Relaxed structures from a DFT study of these cases:
- the reaction O-H* + Ru(EtCp)2 → O-Ru(EtCp)* + EtCpH (Ru(EtCp)2 = bis(ethylcyclopentadienyl)ruthenium) at a full inhibitor layer of bis(dimethylamino)dimethylsilane (bound by SiMe2(NMe2)2 + H* → SiC4H12N* + C2H7N; 1.8 per nm²), less one molecule per cell, on amorphous Al2O3 with 7.2 OH per nm²
- bis(ethylcyclopentadienyl)ruthenium adsorbed on a full inhibitor layer of bis(dimethylamino)dimethylsilane (bound by SiMe2(NMe2)2 + H* → SiC4H12N* + C2H7N; 1.8 per nm²), less one molecule per cell, on amorphous Al2O3 with 7.2 OH per nm²
- the reaction O-[C4H12NSi]* + Ru(EtCp)2 → O-Ru(EtCp)* + [C4H12NSi]EtCp (Ru(EtCp)2 = bis(ethylcyclopentadienyl)ruthenium) at a full inhibitor layer of bis(dimethylamino)dimethylsilane (bound by SiMe2(NMe2)2 + H* → SiC4H12N* + C2H7N; 1.8 per nm²), less one molecule per cell, on amorphous Al2O3 with 7.2 OH per nm²
- the reaction O-[C4H12NSi]* + Ru(EtCp)2 → O-Ru(EtCp)* + [C4H12NSi]EtCp (Ru(EtCp)2 = bis(ethylcyclopentadienyl)ruthenium) at a full inhibitor layer of bis(dimethylamino)dimethylsilane (bound by SiMe2(NMe2)2 + H* → SiC4H12N* + C2H7N; 1.8 per nm²) on amorphous Al2O3 with 7.2 OH per nm²
- the reaction O-H* + Ru(EtCp)2 → O-Ru(EtCp)* + EtCpH (Ru(EtCp)2 = bis(ethylcyclopentadienyl)ruthenium) at a full inhibitor layer of bis(dimethylamino)dimethylsilane (bound by SiMe2(NMe2)2 + H* → SiC4H12N* + C2H7N; 1.8 per nm²) on amorphous Al2O3 with 7.2 OH per nm²
- bis(ethylcyclopentadienyl)ruthenium adsorbed on a full inhibitor layer of bis(dimethylamino)dimethylsilane (bound by SiMe2(NMe2)2 + H* → SiC4H12N* + C2H7N; 1.8 per nm²) on amorphous Al2O3 with 7.2 OH per nm²

They can include metastable forms and reference structures, such as a clean host or a free molecule. Learned potentials proposed many of the starting structures, and made any amorphous part.

A slab (Al36C22H54N2O61RuSi2), relaxed in r2SCAN+rVV10 with the first 52 atoms held:
178
Lattice="10.3634 0 0 -0.0736 10.699 0 0 0 32.5" pbc="T T F"
H 0.559 4.656 6
H 9.607 0.713 6.199
H 5.632 10.403 6.731
O 0.467 5.129 6.829
O 9.748 10.666 6.761
H 9.216 6.821 7.071
O 5.081 10.394 7.52
H 5.85 3.325 7.611
H 1.074 0.032 7.696
O 8.667 6.339 7.703
O 9.895 2.857 7.856
O 7.309 9.059 7.923
O 7.394 1.112 8.008
O 5.21 2.731 8.013
O 2.407 3.369 8.13
Al 9.449 4.684 8.081
Al 1.776 5.05 8.104
O 2.843 6.349 8.106
Al 8.641 10.293 8.097
O 1.708 0.529 8.281
Al 1.059 2.227 8.485
Al 5.694 1.061 8.626
O 7.882 4.029 8.639
O 9.609 8.793 8.656
Al 8.473 2.212 8.85
Al 5.698 9.097 8.78
Al 8.071 7.672 8.858
O 3.776 9.044 9.201
Al 3.864 3.176 9.336
O 0.419 4.942 9.326
O 9.387 0.712 9.424
Al 3.141 7.388 9.432
O 4.031 1.361 9.509
O 6.329 7.542 9.528
Al 2.936 10.63 9.5
O 5.972 10.427 9.972
Al 6.879 4.149 10.114
O 0.801 2.328 10.245
O 5.134 4.168 10.174
Al 10.305 8.272 10.16
O 1.593 7.613 10.329
O 9.011 7.104 10.36
O 7.605 2.534 10.503
O 2.728 4.054 10.619
Al 0.226 0.58 10.739
O 4.096 6.629 10.674
Al 0.954 4.024 10.781
O 1.936 10.629 10.955
O 7.274 5.504 11.122
Al 5.875 6.843 11.183
O 9.971 9.604 11.252
Al 4.009 4.947 11.604
Al 5.896 10.123 11.644
Al 8.897 5.92 11.697
O 10.037 4.539 11.93
Al 8.029 1.82 12.081
Al 1.988 7.265 12.079
O 9.735 1.298 12.238
O 6.381 8.445 12.191
O 4.403 10.502 12.524
O 6.901 0.56 12.571
O 2.472 5.647 12.554
O 5.24 5.972 12.614
O 0.256 7.408 12.642
O 4.553 3.56 12.717
Al 2.551 10.398 12.699
Al 10.109 9.12 12.896
O 2.697 8.546 13.076
O 7.698 3.153 13.171
O 2.361 1.388 13.357
O 8.599 5.883 13.522
O 0.835 10.252 13.584
Al 6.047 3.344 13.726
Al 0.371 1.237 13.764
Al 3.545 2.574 13.79
Al 9.621 4.275 13.817
Al 7.074 8.49 13.865
O 8.822 8.606 13.948
Al 5.376 0.221 14.056
O 0.407 2.957 14.165
Al 2.258 5.336 14.294
Al 5.131 6.139 14.312
O 5.137 1.916 14.423
Al 9.964 7.005 14.417
H 1.304 3.267 14.531
O 0.531 5.482 14.507
O 2.725 3.749 14.764
O 3.491 6.562 14.827
O 6.487 7.144 14.819
O 6.683 9.988 14.781
O 6.056 4.711 14.886
O 3.932 9.923 14.945
Al 2.848 8.308 14.955
O 9.401 1.109 15.116
Al 7.644 5.609 15.098
O 0.965 8.05 15.156
O 8.618 4.066 15.423
Al 8.124 10.622 15.658
O 8.868 6.724 15.907
H 0.655 8.555 15.921
H 3.95 10.086 15.9
Al 8.909 2.514 16.286
H 8.632 7.582 16.318
O 8.838 9.36 16.646
O 7.464 1.26 16.674
H 4.009 3.366 16.663
O 3.056 8.374 16.728
H 1.136 5.962 16.776
H 5.742 3.366 16.944
H 2.615 5.026 16.91
H 2.718 1.359 17.103
H 5.744 9.172 17.096
N 4.801 1.522 17.307
C 4.793 2.978 17.318
C 1.983 5.752 17.427
H 5.105 6.114 17.474
H 9.127 9.623 17.523
C 3.528 0.979 17.742
H 9.694 5.867 17.718
H 3.439 10.586 17.695
Si 6.299 0.86 17.825
O 9.619 2.678 17.826
Si 2.994 7.248 17.9
C 6.026 9.719 17.996
H 7.161 5.005 18.139
H 4.63 3.383 18.33
H 1.597 5.233 18.305
H 0.395 7.941 18.296
C 4.669 6.57 18.37
H 6.931 9.257 18.396
H 1.054 9.566 18.571
H 0.521 1.128 18.721
C 9.249 5.67 18.676
H 5.235 9.565 18.736
H 3.278 1.267 18.771
H 5.394 7.283 18.758
C 7.922 5.187 18.884
C 0.952 8.559 19.006
H 4.539 5.767 19.102
H 2.614 3.327 19.204
N 2.23 7.943 19.306
H 7.217 2.509 19.443
C 6.751 1.521 19.488
Ru 9.446 3.76 19.512
C 0.725 1.196 19.801
H 0.341 8.643 19.914
H 1.632 0.611 20.001
H 7.456 0.869 19.999
C 9.901 5.79 19.955
H 3.213 9.701 20.034
H 5.845 1.59 20.098
H 0.539 6.165 20.121
C 0.867 2.636 20.238
C 2.199 3.331 20.215
H 5.797 4.183 20.266
C 7.759 4.968 20.295
C 2.966 8.664 20.322
H 2.064 4.383 20.483
H 3.901 8.149 20.549
H 9.416 10.418 20.489
C 9.94 0.696 20.613
C 8.959 5.386 20.937
H 3.378 1.646 20.962
C 6.509 4.561 21.002
H 5.722 6.582 21.107
C 3.186 2.695 21.2
H 4.146 3.213 21.198
H 2.382 8.721 21.249
C 10.3 2.862 21.286
C 9.502 1.653 21.457
H 6.715 3.736 21.689
C 5.896 5.734 21.771
H 9.132 5.343 22.001
H 8.665 1.564 22.139
H 0.094 3.574 22.087
H 2.785 2.73 22.216
H 4.941 5.45 22.219
H 6.561 6.067 22.57

A slab (Al36C15H44N2O61RuSi2), relaxed in r2SCAN+rVV10 with the first 52 atoms held:
161
Lattice="10.3634 0 0 -0.0736 10.699 0 0 0 32.5" pbc="T T F"
H 0.559 4.656 6
H 9.607 0.713 6.199
H 5.632 10.403 6.731
O 0.467 5.129 6.829
O 9.748 10.666 6.761
H 9.216 6.821 7.071
O 5.081 10.394 7.52
H 5.85 3.325 7.611
H 1.074 0.032 7.696
O 8.667 6.339 7.703
O 9.895 2.857 7.856
O 7.309 9.059 7.923
O 7.394 1.112 8.008
O 5.21 2.731 8.013
O 2.407 3.369 8.13
Al 9.449 4.684 8.081
Al 1.776 5.05 8.104
O 2.843 6.349 8.106
Al 8.641 10.293 8.097
O 1.708 0.529 8.281
Al 1.059 2.227 8.485
Al 5.694 1.061 8.626
O 7.882 4.029 8.639
O 9.609 8.793 8.656
Al 8.473 2.212 8.85
Al 5.698 9.097 8.78
Al 8.071 7.672 8.858
O 3.776 9.044 9.201
Al 3.864 3.176 9.336
O 0.419 4.942 9.326
O 9.387 0.712 9.424
Al 3.141 7.388 9.432
O 4.031 1.361 9.509
O 6.329 7.542 9.528
Al 2.936 10.63 9.5
O 5.972 10.427 9.972
Al 6.879 4.149 10.114
O 0.801 2.328 10.245
O 5.134 4.168 10.174
Al 10.305 8.272 10.16
O 1.593 7.613 10.329
O 9.011 7.104 10.36
O 7.605 2.534 10.503
O 2.728 4.054 10.619
Al 0.226 0.58 10.739
O 4.096 6.629 10.674
Al 0.954 4.024 10.781
O 1.936 10.629 10.955
O 7.274 5.504 11.122
Al 5.875 6.843 11.183
O 9.971 9.604 11.252
Al 4.009 4.947 11.604
Al 5.888 10.116 11.639
Al 8.894 5.926 11.698
O 10.05 4.549 11.943
Al 8.014 1.816 12.083
Al 1.989 7.268 12.083
O 9.733 1.315 12.226
O 6.38 8.446 12.193
O 4.397 10.52 12.508
O 6.89 0.547 12.579
O 2.479 5.652 12.568
O 5.241 5.969 12.614
O 4.531 3.556 12.736
O 0.264 7.421 12.656
Al 2.553 10.407 12.696
Al 10.111 9.127 12.899
O 2.706 8.552 13.068
O 7.633 3.132 13.156
O 2.343 1.414 13.342
O 8.617 5.915 13.516
O 0.852 10.257 13.566
Al 0.388 1.245 13.735
Al 3.524 2.588 13.819
Al 6.018 3.347 13.751
Al 9.681 4.331 13.817
Al 7.078 8.504 13.867
Al 5.382 0.238 14.035
O 8.826 8.629 13.966
O 0.397 2.959 14.226
Al 2.279 5.357 14.318
Al 5.135 6.155 14.312
Al 9.965 7.026 14.445
O 5.107 1.916 14.478
O 0.555 5.512 14.531
H 1.3 3.272 14.59
O 2.72 3.766 14.8
O 3.504 6.598 14.837
O 6.497 7.153 14.812
O 6.667 9.995 14.788
O 6.047 4.725 14.893
Al 2.845 8.337 14.942
O 3.911 9.971 14.915
O 9.399 1.06 15.032
Al 7.644 5.614 15.086
O 0.968 8.067 15.167
O 8.617 4.084 15.331
Al 8.113 10.623 15.657
O 8.865 6.711 15.932
H 3.883 10.117 15.874
H 0.689 8.533 15.966
Al 8.947 2.518 16.099
H 8.61 7.567 16.335
O 7.535 1.348 16.621
H 3.335 1.874 16.668
O 3.033 8.498 16.709
O 8.778 9.367 16.682
H 4.788 3.9 16.878
H 2.914 5.251 16.969
H 1.293 5.946 17.022
H 5.526 9.56 17.067
C 3.735 1.57 17.645
O 9.766 2.839 17.578
C 2.236 5.865 17.568
H 5.379 6.743 17.589
H 9.019 9.597 17.582
H 3.679 0.483 17.731
N 5.09 2.047 17.839
C 5.166 3.492 17.821
Si 6.493 1.089 17.94
H 6.202 3.83 17.941
Si 3.074 7.491 17.979
C 5.899 10.006 17.989
H 1.224 9.61 18.05
H 10.097 6.824 18.279
H 6.735 9.386 18.319
H 3.062 1.994 18.402
H 2.026 5.273 18.462
C 4.8 6.958 18.495
H 4.568 3.922 18.636
H 7.507 6.075 18.55
H 5.111 9.909 18.741
Ru 9.559 4.127 18.947
H 4.758 6.033 19.075
C 9.688 6.222 19.074
H 5.352 7.697 19.072
C 1.335 9.367 19.109
C 8.324 5.807 19.206
N 2.37 8.376 19.29
H 8.402 0.789 19.464
C 7.487 1.39 19.475
H 0.36 9.027 19.501
H 7.807 2.43 19.588
H 1.583 10.302 19.632
H 6.251 4.17 20.208
C 0.054 5.657 20.169
H 1.115 5.751 20.335
H 6.898 1.106 20.351
C 8.21 4.99 20.384
C 2.659 8.116 20.681
H 3.402 7.323 20.782
C 6.949 4.473 20.991
C 9.511 4.906 20.965
H 1.762 7.809 21.238
H 3.056 9.012 21.182
H 6.075 6.439 21.297
H 7.166 3.581 21.584
H 9.766 4.318 21.834
C 6.297 5.54 21.876
H 5.364 5.171 22.305
H 6.96 5.826 22.695

A slab (Al36C18H43NO61RuSi), relaxed in r2SCAN+rVV10 with the first 52 atoms held:
161
Lattice="10.3634 0 0 -0.0736 10.699 0 0 0 32.5" pbc="T T F"
H 0.559 4.656 6
H 9.607 0.713 6.199
H 5.632 10.403 6.731
O 0.467 5.129 6.829
O 9.748 10.666 6.761
H 9.216 6.821 7.071
O 5.081 10.394 7.52
H 5.85 3.325 7.611
H 1.074 0.032 7.696
O 8.667 6.339 7.703
O 9.895 2.857 7.856
O 7.309 9.059 7.923
O 7.394 1.112 8.008
O 5.21 2.731 8.013
O 2.407 3.369 8.13
Al 9.449 4.684 8.081
Al 1.776 5.05 8.104
O 2.843 6.349 8.106
Al 8.641 10.293 8.097
O 1.708 0.529 8.281
Al 1.059 2.227 8.485
Al 5.694 1.061 8.626
O 7.882 4.029 8.639
O 9.609 8.793 8.656
Al 8.473 2.212 8.85
Al 5.698 9.097 8.78
Al 8.071 7.672 8.858
O 3.776 9.044 9.201
Al 3.864 3.176 9.336
O 0.419 4.942 9.326
O 9.387 0.712 9.424
Al 3.141 7.388 9.432
O 4.031 1.361 9.509
O 6.329 7.542 9.528
Al 2.936 10.63 9.5
O 5.972 10.427 9.972
Al 6.879 4.149 10.114
O 0.801 2.328 10.245
O 5.134 4.168 10.174
Al 10.305 8.272 10.16
O 1.593 7.613 10.329
O 9.011 7.104 10.36
O 7.605 2.534 10.503
O 2.728 4.054 10.619
Al 0.226 0.58 10.739
O 4.096 6.629 10.674
Al 0.954 4.024 10.781
O 1.936 10.629 10.955
O 7.274 5.504 11.122
Al 5.875 6.843 11.183
O 9.971 9.604 11.252
Al 4.009 4.947 11.604
Al 5.885 10.12 11.644
Al 8.893 5.935 11.699
O 10.051 4.545 11.948
Al 8.016 1.815 12.086
Al 1.99 7.264 12.084
O 9.743 1.323 12.217
O 6.367 8.449 12.195
O 4.387 10.523 12.514
O 6.889 0.552 12.574
O 2.475 5.644 12.568
O 5.233 5.971 12.619
O 0.266 7.41 12.652
Al 2.551 10.389 12.689
O 4.514 3.568 12.768
Al 10.099 9.113 12.892
O 2.724 8.528 13.079
O 7.64 3.123 13.18
O 2.316 1.415 13.345
O 8.604 5.918 13.507
O 0.878 10.22 13.526
Al 0.401 1.199 13.716
Al 3.5 2.586 13.834
Al 6.016 3.331 13.779
Al 9.656 4.352 13.8
Al 7.061 8.51 13.879
O 8.811 8.596 13.934
Al 5.35 0.226 14.054
O 0.302 2.917 14.319
Al 2.26 5.35 14.31
Al 5.121 6.146 14.321
Al 9.943 7.032 14.447
O 5.079 1.906 14.484
O 0.539 5.509 14.531
H 1.237 3.251 14.642
O 2.627 3.737 14.803
O 6.481 7.146 14.808
O 6.631 10 14.794
O 6.038 4.715 14.914
O 3.481 6.565 14.878
O 3.904 9.945 14.939
O 9.449 0.908 14.97
Al 2.823 8.325 14.958
Al 7.633 5.623 15.094
O 0.946 8.064 15.179
O 8.648 4.13 15.34
Al 8.062 10.645 15.677
Al 9.177 2.515 15.881
O 8.841 6.734 15.939
H 3.929 10.064 15.902
H 0.692 8.402 16.06
H 8.526 7.59 16.309
O 7.654 1.551 16.385
O 3 8.503 16.732
O 8.476 9.355 16.751
H 2.909 1.672 16.92
H 6.958 1.764 17.022
H 4.081 4.058 17.035
H 1.41 10.64 17.011
H 1.012 6.042 17.053
H 9.365 9.294 17.134
O 10.195 2.61 17.272
C 3.837 1.884 17.431
H 0.381 3.39 17.372
C 4.451 3.166 17.515
H 5.589 5.789 17.593
H 7.439 4.094 17.823
H 2.521 5.549 17.848
C 1.653 6.211 17.923
Si 2.198 7.995 18.033
C 0.972 10.424 17.987
H 0.115 0.292 18.058
N 0.718 8.98 18.108
C 4.645 0.953 18.158
C 5.641 3.061 18.304
H 4.381 10.594 18.277
C 6.636 4.149 18.573
C 6.031 5.547 18.564
C 5.758 1.679 18.706
H 1.725 0.117 18.759
H 1.085 5.897 18.803
H 6.786 6.304 18.781
H 9.312 9.249 19.235
H 6.557 1.266 19.306
H 5.235 5.622 19.309
C 10.26 8.707 19.294
H 10.031 7.642 19.356
H 4.227 7.895 19.441
Ru 3.927 2.483 19.525
H 7.121 3.955 19.534
C 3.215 8.287 19.572
H 1.038 2.702 19.813
H 3.304 9.353 19.797
H 2.519 4.931 20.238
H 0.397 9.012 20.225
C 1.948 2.768 20.393
H 2.782 7.801 20.451
C 2.733 3.942 20.612
H 2.25 0.661 21.082
C 2.599 1.683 21.059
H 5.171 10.55 21.133
C 3.863 3.575 21.405
C 3.79 2.173 21.686
H 4.646 4.239 21.742
C 4.83 10.643 22.166
H 3.886 10.101 22.252
H 5.716 1.909 22.52
C 4.744 1.409 22.55
H 5.553 10.147 22.815
H 4.401 1.475 23.59

A slab (Al36C18H43NO61RuSi), relaxed in r2SCAN+rVV10 with the first 52 atoms held:
161
Lattice="10.3634 0 0 -0.0736 10.699 0 0 0 32.5" pbc="T T F"
H 0.559 4.656 6
H 9.607 0.713 6.199
H 5.632 10.403 6.731
O 0.467 5.129 6.829
O 9.748 10.666 6.761
H 9.216 6.821 7.071
O 5.081 10.394 7.52
H 5.85 3.325 7.611
H 1.074 0.032 7.696
O 8.667 6.339 7.703
O 9.895 2.857 7.856
O 7.309 9.059 7.923
O 7.394 1.112 8.008
O 5.21 2.731 8.013
O 2.407 3.369 8.13
Al 9.449 4.684 8.081
Al 1.776 5.05 8.104
O 2.843 6.349 8.106
Al 8.641 10.293 8.097
O 1.708 0.529 8.281
Al 1.059 2.227 8.485
Al 5.694 1.061 8.626
O 7.882 4.029 8.639
O 9.609 8.793 8.656
Al 8.473 2.212 8.85
Al 5.698 9.097 8.78
Al 8.071 7.672 8.858
O 3.776 9.044 9.201
Al 3.864 3.176 9.336
O 0.419 4.942 9.326
O 9.387 0.712 9.424
Al 3.141 7.388 9.432
O 4.031 1.361 9.509
O 6.329 7.542 9.528
Al 2.936 10.63 9.5
O 5.972 10.427 9.972
Al 6.879 4.149 10.114
O 0.801 2.328 10.245
O 5.134 4.168 10.174
Al 10.305 8.272 10.16
O 1.593 7.613 10.329
O 9.011 7.104 10.36
O 7.605 2.534 10.503
O 2.728 4.054 10.619
Al 0.226 0.58 10.739
O 4.096 6.629 10.674
Al 0.954 4.024 10.781
O 1.936 10.629 10.955
O 7.274 5.504 11.122
Al 5.875 6.843 11.183
O 9.971 9.604 11.252
Al 4.009 4.947 11.604
Al 5.88 10.121 11.641
Al 8.893 5.932 11.701
O 10.058 4.546 11.953
Al 8.013 1.814 12.087
Al 1.994 7.266 12.086
O 9.742 1.326 12.213
O 6.366 8.452 12.194
O 4.383 10.536 12.505
O 6.881 0.554 12.576
O 2.481 5.648 12.576
O 5.234 5.967 12.618
O 0.275 7.415 12.662
Al 2.549 10.395 12.689
O 4.508 3.563 12.761
Al 10.1 9.116 12.893
O 2.724 8.536 13.077
O 7.629 3.121 13.175
O 2.31 1.422 13.336
O 8.616 5.917 13.51
O 0.875 10.225 13.534
Al 0.396 1.205 13.714
Al 3.493 2.589 13.834
Al 6.008 3.34 13.764
Al 9.677 4.36 13.811
Al 7.066 8.518 13.875
O 8.815 8.598 13.935
Al 5.353 0.238 14.042
O 0.309 2.917 14.332
Al 2.271 5.358 14.323
Al 5.126 6.154 14.32
O 5.074 1.916 14.495
O 0.55 5.512 14.545
Al 9.958 7.038 14.459
H 1.249 3.25 14.653
O 2.631 3.74 14.807
O 6.492 7.149 14.794
O 6.626 10.006 14.792
O 9.413 0.92 14.942
O 6.04 4.718 14.903
O 3.49 6.582 14.881
O 3.91 9.963 14.92
Al 2.825 8.339 14.954
Al 7.638 5.624 15.089
O 0.962 8.057 15.204
O 8.65 4.127 15.34
Al 8.047 10.657 15.676
Al 9.166 2.51 15.881
O 8.848 6.732 15.939
H 3.934 10.044 15.888
H 0.737 8.362 16.11
H 8.526 7.59 16.298
O 7.655 1.541 16.441
H 5.515 3.003 16.731
O 3.028 8.567 16.722
O 8.466 9.351 16.735
H 9.366 9.292 17.088
H 7.12 1.712 17.24
H 5.353 6.376 17.204
O 10.179 2.549 17.277
H 0.404 3.291 17.42
H 1.25 5.968 17.414
H 1.561 0.036 17.481
C 5.16 3.095 17.745
H 7.335 4.787 17.704
H 3.57 1.521 17.86
H 2.938 5.716 17.888
H 6.742 7.241 17.886
H 10.287 0.125 18.107
C 2.02 6.254 18.141
C 5.994 6.469 18.084
Si 2.312 8.096 18.085
N 0.709 8.878 18.116
C 0.818 10.34 18.247
C 4.114 2.325 18.334
C 6.628 5.133 18.469
H 6.999 10.199 18.65
C 5.598 4.073 18.694
H 8.773 1.6 18.89
H 5.358 6.816 18.898
H 9.958 7.285 18.938
H 1.696 5.904 19.124
C 10.173 8.335 19.145
H 9.227 8.881 19.147
H 1.193 10.649 19.234
H 7.22 5.269 19.378
H 3.482 9.802 19.423
C 7.087 0.217 19.458
Ru 5.935 2.089 19.549
H 9.132 3.999 19.498
C 7.998 1.315 19.588
C 3.886 2.828 19.649
C 3.266 8.738 19.556
H 4.223 8.231 19.678
C 4.796 3.909 19.868
H 0.234 8.415 20.158
H 10.325 2.968 20.26
H 3.155 2.458 20.352
C 9.551 3.71 20.463
H 2.708 8.621 20.49
C 6.25 0.205 20.613
C 7.725 1.989 20.818
H 4.875 4.498 20.771
H 5.39 10.196 20.82
H 10.028 4.586 20.908
C 6.638 1.299 21.444
C 8.481 3.15 21.392
H 7.774 3.937 21.673
H 8.951 2.825 22.328
H 6.191 1.563 22.392

A slab (Al36C18H43NO61RuSi), relaxed in r2SCAN+rVV10 with the first 52 atoms held:
161
Lattice="10.3634 0 0 -0.0736 10.699 0 0 0 32.5" pbc="T T F"
H 0.559 4.656 6
H 9.607 0.713 6.199
H 5.632 10.403 6.731
O 0.467 5.129 6.829
O 9.748 10.666 6.761
H 9.216 6.821 7.071
O 5.081 10.394 7.52
H 5.85 3.325 7.611
H 1.074 0.032 7.696
O 8.667 6.339 7.703
O 9.895 2.857 7.856
O 7.309 9.059 7.923
O 7.394 1.112 8.008
O 5.21 2.731 8.013
O 2.407 3.369 8.13
Al 9.449 4.684 8.081
Al 1.776 5.05 8.104
O 2.843 6.349 8.106
Al 8.641 10.293 8.097
O 1.708 0.529 8.281
Al 1.059 2.227 8.485
Al 5.694 1.061 8.626
O 7.882 4.029 8.639
O 9.609 8.793 8.656
Al 8.473 2.212 8.85
Al 5.698 9.097 8.78
Al 8.071 7.672 8.858
O 3.776 9.044 9.201
Al 3.864 3.176 9.336
O 0.419 4.942 9.326
O 9.387 0.712 9.424
Al 3.141 7.388 9.432
O 4.031 1.361 9.509
O 6.329 7.542 9.528
Al 2.936 10.63 9.5
O 5.972 10.427 9.972
Al 6.879 4.149 10.114
O 0.801 2.328 10.245
O 5.134 4.168 10.174
Al 10.305 8.272 10.16
O 1.593 7.613 10.329
O 9.011 7.104 10.36
O 7.605 2.534 10.503
O 2.728 4.054 10.619
Al 0.226 0.58 10.739
O 4.096 6.629 10.674
Al 0.954 4.024 10.781
O 1.936 10.629 10.955
O 7.274 5.504 11.122
Al 5.875 6.843 11.183
O 9.971 9.604 11.252
Al 4.009 4.947 11.604
Al 5.881 10.119 11.641
Al 8.892 5.933 11.704
O 10.057 4.546 11.954
Al 8.014 1.815 12.088
Al 1.992 7.265 12.083
O 9.742 1.326 12.213
O 6.367 8.45 12.197
O 4.384 10.537 12.5
O 6.881 0.554 12.577
O 2.478 5.646 12.571
O 5.236 5.969 12.617
O 0.275 7.417 12.664
Al 2.55 10.398 12.687
O 4.51 3.565 12.764
Al 10.099 9.119 12.894
O 2.726 8.537 13.067
O 7.633 3.12 13.18
O 2.309 1.424 13.334
O 8.613 5.92 13.514
O 0.876 10.225 13.535
Al 0.394 1.205 13.716
Al 3.493 2.589 13.834
Al 6.011 3.335 13.77
Al 9.673 4.361 13.813
Al 7.066 8.511 13.879
O 8.815 8.601 13.939
Al 5.357 0.239 14.036
O 0.306 2.916 14.342
Al 2.27 5.355 14.317
Al 5.129 6.149 14.319
O 5.072 1.914 14.494
O 0.55 5.512 14.542
Al 9.962 7.041 14.46
H 1.248 3.251 14.655
O 2.629 3.739 14.805
O 6.49 7.147 14.809
O 6.624 9.999 14.791
O 9.407 0.921 14.939
O 6.044 4.716 14.903
O 3.492 6.576 14.868
Al 2.832 8.335 14.936
O 3.914 9.963 14.908
Al 7.642 5.627 15.104
O 0.973 8.055 15.205
O 8.652 4.133 15.346
Al 8.039 10.662 15.67
Al 9.149 2.509 15.88
O 8.858 6.74 15.941
H 3.952 10.013 15.879
H 0.765 8.337 16.124
H 8.539 7.592 16.313
O 7.613 1.557 16.392
O 3.064 8.551 16.698
O 8.479 9.38 16.752
H 5.663 3.463 16.913
H 4.052 1.328 17.131
H 9.378 9.35 17.104
H 7.068 1.723 17.186
O 10.116 2.518 17.309
H 1.306 5.889 17.309
H 6.189 5.894 17.332
H 0.43 3.184 17.437
H 3.019 5.628 17.664
H 1.601 10.657 17.739
C 5.113 3.18 17.797
C 4.243 2.052 17.909
C 2.115 6.141 18.005
Si 2.395 7.987 18.049
H 7.478 4.912 18.072
N 0.792 8.752 18.165
C 6.72 5.678 18.265
H -0.074 10.697 18.278
C 0.887 10.196 18.425
H 7.233 6.593 18.566
H 8.646 1.53 18.73
H 6.968 10.032 18.715
H 10.055 7.083 18.837
C 5.047 3.925 19.017
H 1.854 5.728 18.983
C 10.234 8.121 19.119
H 9.274 8.644 19.118
C 3.629 2.094 19.194
C 5.727 5.223 19.327
H 4.956 5.992 19.448
H 4.453 8.085 19.408
C 7.052 0.109 19.466
C 7.894 1.266 19.461
Ru 5.789 1.911 19.469
C 3.454 8.522 19.489
H 3.586 9.608 19.474
H 1.204 10.408 19.457
H 2.906 1.392 19.579
C 4.127 3.244 19.877
H 8.498 3.908 20.182
H 0.254 8.148 20.151
H 6.229 5.147 20.297
H 3.04 8.239 20.461
C 7.633 2.026 20.642
C 6.269 0.147 20.659
H -0.003 2.412 20.89
H 3.848 3.56 20.871
H 5.465 10.112 20.962
C 8.372 3.257 21.053
C 6.63 1.325 21.384
C 9.748 2.926 21.635
H 7.778 3.814 21.784
H 10.274 3.833 21.94
H 6.216 1.638 22.33
H 9.658 2.274 22.505
